Relaxed surfaces of Ba2HgPd9 (P-6m2)

Miller indices refer to the conventional cell with roughly a = 5.7 Å, c = 9.1 Å. A slab's termination, or an adsorbate's site, needn't be the most stable one. Unless it was free, the lattice is the bulk crystal's, which may come from another functional.

A (10-10) slab (6 Ba, 3 Hg and 27 Pd atoms), relaxed in r2SCAN+rVV10 with the first 12 atoms held:
36
Lattice="5.5687 0 0 0 8.7422 0 0 0 28.6604" pbc="T T F"
Hg 0 0 12.723
Pd 0 4.371 12.723
Pd 1.399 2.209 13.53
Pd 4.17 2.209 13.53
Pd 1.399 6.533 13.53
Pd 4.17 6.533 13.53
Pd 2.784 0 14.33
Pd 2.784 4.371 14.33
Ba 0 0 15.938
Pd 2.784 2.209 15.93
Ba 0 4.371 15.938
Pd 2.784 6.533 15.93
Hg 2.784 0 7.765
Pd 2.784 4.371 8.282
Pd 1.411 2.157 8.785
Pd 4.158 2.157 8.785
Pd 1.411 6.585 8.785
Pd 4.158 6.585 8.785
Pd 0 4.371 9.198
Pd 0 0 9.471
Ba 2.784 0 11.06
Pd 0 2.25 11.112
Pd 0 6.493 11.112
Ba 2.784 4.371 11.187
Pd 2.784 4.371 17.508
Hg 2.784 0 17.556
Pd 1.39 2.206 18.362
Pd 4.178 2.206 18.362
Pd 1.39 6.536 18.362
Pd 4.178 6.536 18.362
Pd 0 0 19.171
Pd 0 4.371 19.193
Ba 2.784 4.371 20.626
Pd 0 2.172 20.706
Pd 0 6.57 20.706
Ba 2.784 0 20.786

A (10-11) slab (12 Ba, 6 Hg and 54 Pd atoms), relaxed in r2SCAN+rVV10 with the first 26 atoms held:
72
Lattice="10.3651 0 0 -2.9918 10.7281 0 0 0 28.4682" pbc="T T F"
Ba 7.373 2.056 12.123
Ba 5.877 7.42 12.123
Pd 2.191 0.611 12.827
Pd 0.695 5.975 12.827
Pd 4.014 2.558 13.171
Pd 3.263 5.253 13.171
Pd 8.492 5.259 13.183
Pd 2.519 7.922 13.171
Pd 1.767 10.617 13.171
Pd 6.996 10.623 13.183
Hg 5.877 4.53 13.53
Hg 4.382 9.894 13.53
Ba 0.695 3.084 14.234
Ba -0.801 8.448 14.234
Pd 5.877 1.639 14.938
Pd 4.382 7.003 14.938
Pd 3.27 0.912 15.271
Pd 8.485 0.928 15.305
Pd 7.74 3.597 15.305
Pd 1.774 6.276 15.271
Pd 6.989 6.292 15.305
Pd 6.244 8.961 15.305
Pd 0.695 0.194 15.642
Pd -0.801 5.558 15.642
Ba 4.382 4.113 16.345
Ba 2.886 9.477 16.345
Ba 7.296 10.722 8.165
Pd 2.098 9.278 8.802
Pd 3.417 3.851 8.872
Hg 8.621 2.859 9.031
Pd 0.933 3.034 9.026
Hg 7.392 7.431 9.048
Pd -0.516 8.635 9.024
Pd 6.986 0.532 9.086
Pd 5.986 3.129 9.075
Pd 5.248 5.828 9.086
Pd 4.752 8.53 9.081
Ba 2.055 6.396 9.899
Ba 3.744 1.014 10.049
Pd 7.367 4.957 10.615
Pd 5.853 10.297 10.78
Pd 0.285 1.528 11.103
Pd -0.437 4.214 11.091
Pd -1.174 6.904 11.09
Pd -1.947 9.57 11.081
Pd 3.26 9.563 11.122
Pd 4.732 4.234 11.153
Pd 2.138 3.489 11.422
Pd 0.654 8.853 11.442
Pd 9.577 2.673 17.082
Pd 8.053 8.019 17.103
Pd 6.999 1.964 17.326
Pd 5.446 7.292 17.313
Pd 1.81 1.942 17.362
Pd 1.063 4.601 17.355
Pd 0.288 7.339 17.355
Pd -0.446 9.995 17.356
Hg 4.401 1.226 17.797
Hg 2.644 6.516 18.366
Ba 6.519 10.498 18.405
Ba 8.246 5.179 18.592
Pd 3.036 3.71 19.069
Pd 1.516 9.116 19.065
Pd 5.625 3.028 19.442
Pd 4.969 5.634 19.397
Pd 4.154 8.463 19.418
Pd 6.35 0.322 19.459
Pd 0.468 2.887 19.461
Pd -1.099 8.501 19.461
Pd 8.228 2.277 19.63
Pd 6.73 7.668 19.601
Ba 2.749 0.761 20.507

A (11-22) slab (10 Ba, 5 Hg and 45 Pd atoms), relaxed in r2SCAN+rVV10:
60
Lattice="9.6453 0 0 0 10.3651 0 0 0 27.5169" pbc="T T F"
Pd 0.008 0.195 8.263
Hg 3.559 7.261 8.673
Ba 0.072 7.459 8.878
Ba 4.794 2.193 8.99
Pd 7.185 4.637 9.113
Pd 2.4 9.828 9.104
Pd 7.269 9.823 9.142
Pd 1.603 2.073 9.228
Pd 2.417 4.765 9.15
Pd 6.415 7.234 9.191
Pd 8.06 2.034 9.277
Pd 9.637 3.987 10.205
Pd 4.82 9.206 10.213
Pd 6.395 0.744 11.326
Hg 8.064 5.938 11.322
Pd 3.199 0.708 11.359
Pd 2.38 3.29 11.439
Pd 1.526 5.912 11.385
Ba 4.761 5.934 11.43
Pd 2.411 8.444 11.382
Ba 0 0.684 11.541
Pd 7.211 3.299 11.461
Pd 7.205 8.496 11.458
Pd 4.808 2.51 12.553
Pd 0.002 7.776 12.608
Pd 7.206 1.791 13.743
Pd 2.417 6.996 13.744
Pd 2.417 1.767 13.772
Hg 3.207 4.382 13.758
Pd 6.357 4.382 13.758
Ba 9.603 4.382 13.758
Pd 7.206 6.972 13.774
Pd 1.693 9.564 13.758
Ba 4.809 9.564 13.758
Pd 7.94 9.564 13.758
Pd 0.002 0.987 14.909
Pd 4.808 6.253 14.964
Ba 0 8.079 15.976
Pd 2.411 0.319 16.135
Pd 7.205 0.267 16.059
Ba 4.761 2.829 16.087
Pd 1.526 2.851 16.132
Pd 2.38 5.473 16.078
Pd 7.211 5.464 16.056
Hg 8.064 2.825 16.195
Pd 6.395 8.019 16.191
Pd 3.199 8.055 16.158
Pd 9.637 4.776 17.312
Pd 4.82 9.922 17.304
Pd 8.06 6.729 18.239
Pd 6.415 1.529 18.326
Pd 1.603 6.69 18.289
Pd 2.417 3.998 18.366
Pd 7.185 4.126 18.404
Pd 2.4 9.3 18.413
Pd 7.269 9.305 18.375
Ba 4.794 6.57 18.527
Ba 0.072 1.304 18.639
Hg 3.559 1.502 18.844
Pd 0.008 8.568 19.254

A (11-20) slab (8 Ba, 4 Hg and 36 Pd atoms), relaxed in r2SCAN+rVV10 with the first 20 atoms held:
48
Lattice="8.7422 0 0 0 9.6453 0 0 0 26.9234" pbc="T T F"
Ba 0 0 12.07
Ba 4.371 0 12.07
Pd 0 3.215 12.07
Pd 4.371 3.215 12.07
Pd 2.209 4.815 12.07
Pd 6.533 4.815 12.07
Hg 0 6.43 12.07
Pd 4.371 6.43 12.07
Pd 2.209 2.415 13.455
Pd 6.533 2.415 13.455
Pd 2.209 7.238 13.469
Pd 6.533 7.238 13.469
Hg 0 1.608 14.854
Pd 4.371 1.608 14.854
Ba 0 4.823 14.854
Ba 4.371 4.823 14.854
Pd 0 8.038 14.854
Pd 4.371 8.038 14.854
Pd 2.209 9.637 14.854
Pd 6.533 9.637 14.854
Pd 2.184 7.267 8.106
Pd 6.558 7.267 8.106
Hg 0 1.537 9.093
Ba 0 4.974 9.177
Ba 4.371 4.905 9.3
Pd 0 8.17 9.299
Pd 4.371 8.173 9.287
Pd 2.209 0.038 9.455
Pd 6.533 0.038 9.455
Pd 4.371 1.583 9.528
Pd 2.142 2.472 10.657
Pd 6.6 2.472 10.657
Pd 2.208 7.241 10.731
Pd 6.534 7.241 10.731
Pd 2.208 2.419 16.193
Pd 6.534 2.419 16.193
Pd 2.142 7.295 16.266
Pd 6.6 7.295 16.266
Pd 4.371 6.406 17.396
Pd 2.209 4.861 17.468
Pd 6.533 4.861 17.468
Ba 4.371 0.083 17.624
Pd 0 3.348 17.624
Pd 4.371 3.35 17.637
Ba 0 0.151 17.746
Hg 0 6.359 17.831
Pd 2.184 2.445 18.818
Pd 6.558 2.445 18.818

A (20-21) slab (10 Ba, 5 Hg and 45 Pd atoms), relaxed in r2SCAN+rVV10 with the first 20 atoms held:
60
Lattice="5.5687 0 0 2.7844 18.1372 0 0 0 27.6147" pbc="T T F"
Pd 5.569 11.786 11.774
Ba 2.784 7.145 12.162
Pd 5.569 2.504 12.549
Pd 5.569 9.277 12.741
Pd 1.399 0.205 12.753
Pd 4.17 0.205 12.753
Pd 5.569 16 12.936
Ba 2.784 11.359 13.324
Hg 5.569 6.718 13.711
Pd 1.399 4.374 13.903
Pd 4.17 4.374 13.903
Pd 5.569 13.445 13.891
Pd 2.784 2.077 14.099
Ba 2.784 15.573 14.486
Pd 5.569 10.931 14.874
Pd 1.399 8.632 15.077
Pd 4.17 8.632 15.077
Pd 5.569 17.704 15.066
Pd 2.784 6.29 15.261
Ba 5.569 1.649 15.648
Pd 1.419 1.38 8.245
Pd 4.149 1.38 8.245
Pd 2.783 3.66 8.268
Pd 2.785 17.225 8.498
Ba 5.569 12.508 8.834
Hg 2.784 8.035 8.97
Pd 5.57 3.44 9.156
Pd 1.413 5.674 9.337
Pd 4.156 5.674 9.336
Pd 2.783 14.643 9.262
Ba 5.569 16.979 9.687
Pd 6.972 9.893 10.449
Pd 2.785 12.168 10.355
Pd 5.569 0.917 10.485
Pd 5.569 7.607 10.525
Pd 4.164 9.892 10.451
Ba 2.785 2.944 11.088
Hg 2.785 16.452 11.331
Pd 5.569 4.987 11.561
Pd 4.193 14.107 11.566
Pd 6.944 14.108 11.567
Hg 5.569 15.119 16.051
Pd 2.784 3.749 16.201
Pd 4.168 12.8 16.235
Pd 6.968 12.8 16.237
Pd 2.783 10.479 16.465
Ba 5.569 5.72 16.817
Pd 4.167 17.075 17.322
Pd 6.97 17.075 17.322
Pd 2.785 1.199 17.442
Pd 2.784 7.94 17.356
Pd 2.784 14.725 17.606
Ba 5.568 10.08 17.893
Pd 1.363 3.228 18.44
Pd 4.206 3.228 18.439
Pd 5.569 0.926 18.524
Pd 2.785 12.227 18.487
Hg 2.785 5.581 18.683
Ba 5.569 14.74 19.276
Pd 2.784 16.545 19.548

A (21-30) slab (12 Ba, 6 Hg and 54 Pd atoms), relaxed in r2SCAN+rVV10 with the first 34 atoms held:
72
Lattice="8.7422 0 0 0 14.7334 0 0 0 27.6344" pbc="T T F"
Ba 0 1.052 11.539
Ba 4.371 1.052 11.539
Pd 2.209 8.424 11.546
Pd 6.533 8.424 11.546
Hg 0 12.629 12.147
Pd 4.371 12.629 12.147
Pd 2.209 3.686 12.443
Pd 6.533 3.686 12.443
Pd 2.209 11.042 12.452
Pd 6.533 11.042 12.452
Pd 0 9.471 12.755
Pd 4.371 9.471 12.755
Ba 0 6.314 13.362
Ba 4.371 6.314 13.362
Pd 2.209 13.686 13.368
Pd 6.533 13.686 13.368
Hg 0 3.157 13.97
Pd 4.371 3.157 13.97
Pd 2.209 1.571 14.275
Pd 6.533 1.571 14.275
Pd 2.209 8.948 14.266
Pd 6.533 8.948 14.266
Pd 0 0 14.577
Pd 4.371 0 14.577
Pd 2.209 4.215 15.191
Pd 6.533 4.215 15.191
Ba 0 11.576 15.185
Ba 4.371 11.576 15.185
Hg 0 8.419 15.793
Pd 4.371 8.419 15.793
Pd 2.209 6.833 16.098
Pd 6.533 6.833 16.098
Pd 2.209 14.21 16.089
Pd 6.533 14.21 16.089
Pd 2.205 12.734 8.091
Pd 6.538 12.734 8.091
Hg 0 2.184 8.393
Pd 4.371 2.13 8.818
Pd 2.169 0.606 8.982
Pd 6.573 0.606 8.982
Pd 0 13.792 9.107
Pd 4.371 13.873 9.076
Ba 0 10.661 9.581
Ba 4.371 10.605 9.732
Pd 2.141 3.176 9.787
Pd 6.601 3.176 9.787
Hg 0 7.296 10.195
Pd 4.371 7.25 10.549
Pd 4.371 4.325 10.616
Pd 2.179 5.803 10.721
Pd 6.563 5.803 10.721
Pd 2.215 13.172 10.68
Pd 6.527 13.172 10.68
Pd 0 4.273 10.888
Pd 0 5.3 16.415
Pd 4.371 5.24 16.461
Pd 2.215 9.464 16.948
Pd 6.527 9.464 16.948
Ba 4.371 2.096 16.963
Ba 0 2.21 17.061
Pd 4.371 13.535 17.463
Pd 2.18 12.074 17.775
Pd 6.563 12.074 17.775
Hg 0 13.646 17.786
Pd 2.164 4.768 17.861
Pd 6.578 4.768 17.861
Pd 0 10.58 18.191
Pd 4.371 10.672 18.23
Ba 4.371 7.482 18.717
Ba 0 7.435 18.868
Pd 2.184 9.911 19.532
Pd 6.558 9.911 19.532

A (11-21) slab (16 Ba, 8 Hg and 72 Pd atoms), relaxed in r2SCAN+rVV10:
96
Lattice="9.6453 0 0 0 18.3497 0 0 0 26.4122" pbc="T T F"
Hg 2.974 8.247 7.966
Ba 5.079 17.278 8.049
Pd 1.846 17.451 8.088
Pd 7.224 5.518 8.704
Pd 2.392 5.68 8.67
Pd 4.741 10.282 8.712
Pd 2.411 14.915 8.679
Pd 7.173 14.922 8.742
Pd 0.064 1.058 8.802
Ba 4.796 3.506 9.14
Pd 6.202 12.449 9.24
Ba 9.603 12.358 9.28
Pd 3.33 12.465 9.264
Pd 1.508 3.224 9.402
Pd 8.206 3.136 9.502
Pd 7.26 0.674 9.87
Pd 2.505 0.828 9.91
Hg 8.31 7.674 9.9
Pd 0.011 5.33 9.973
Pd 2.413 10.064 9.983
Pd 7.103 10.067 9.984
Pd 4.791 14.586 9.997
Ba 9.507 16.624 10.268
Pd 1.548 7.55 10.391
Ba 4.933 7.515 10.559
Hg 3.135 16.652 10.671
Pd 6.408 16.602 10.751
Pd 4.863 0.404 11.187
Pd 9.632 9.638 11.211
Pd 2.378 14.059 11.234
Pd 2.404 5.026 11.262
Pd 7.26 5.074 11.298
Pd 7.191 14.037 11.25
Pd 6.429 2.544 11.606
Pd 3.303 2.544 11.701
Ba 4.791 11.687 11.913
Ba 0.056 2.419 12.037
Pd 1.644 11.627 12.015
Pd 7.96 11.595 12.004
Pd 4.857 4.545 12.512
Pd 7.211 9.029 12.494
Pd 2.385 9.09 12.509
Pd 9.626 13.676 12.537
Pd 2.442 0.095 12.618
Pd 7.245 0.086 12.574
Ba 9.569 6.701 13.003
Pd 1.517 15.869 13.027
Hg 8.073 15.848 13.112
Hg 3.25 6.607 13.3
Pd 6.34 6.585 13.385
Ba 4.746 15.754 13.409
Pd 2.423 4.019 13.838
Pd 7.264 4.009 13.794
Pd 4.803 8.779 13.875
Pd 2.388 13.425 13.918
Pd 7.208 13.365 13.903
Pd 0.035 17.91 13.9
Ba 4.879 1.686 14.375
Pd 6.467 10.828 14.397
Pd 3.138 10.86 14.408
Ba 9.614 10.768 14.499
Pd 8.125 1.561 14.711
Pd 1.607 1.561 14.806
Pd 2.437 17.381 15.115
Pd 0.04 3.701 15.225
Pd 2.368 8.418 15.162
Pd 7.2 8.395 15.178
Pd 4.81 12.816 15.201
Pd 7.227 17.429 15.151
Hg 7.958 5.803 15.741
Pd 1.585 5.853 15.661
Ba 0.11 14.939 15.853
Pd 6.371 14.905 16.021
Ba 4.684 5.831 16.144
Pd 9.614 7.869 16.415
Pd 2.28 12.388 16.428
Pd 7.236 12.391 16.429
Pd 4.833 17.124 16.439
Pd 7.327 3.277 16.502
Pd 2.438 3.43 16.542
Hg 3.488 14.781 16.513
Pd 3.383 0.969 16.91
Pd 6.331 0.881 17.01
Pd 8.153 9.99 17.148
Ba 4.78 10.097 17.132
Pd 1.379 10.006 17.172
Ba 9.618 0.599 17.272
Pd 4.886 3.047 17.61
Pd 2.351 7.533 17.671
Pd 7.233 7.54 17.733
Pd 9.564 12.173 17.7
Pd 7.214 16.774 17.743
Pd 2.401 16.936 17.709
Pd 6.669 5.003 18.324
Ba 0.256 5.177 18.363
Hg 7.796 14.208 18.446
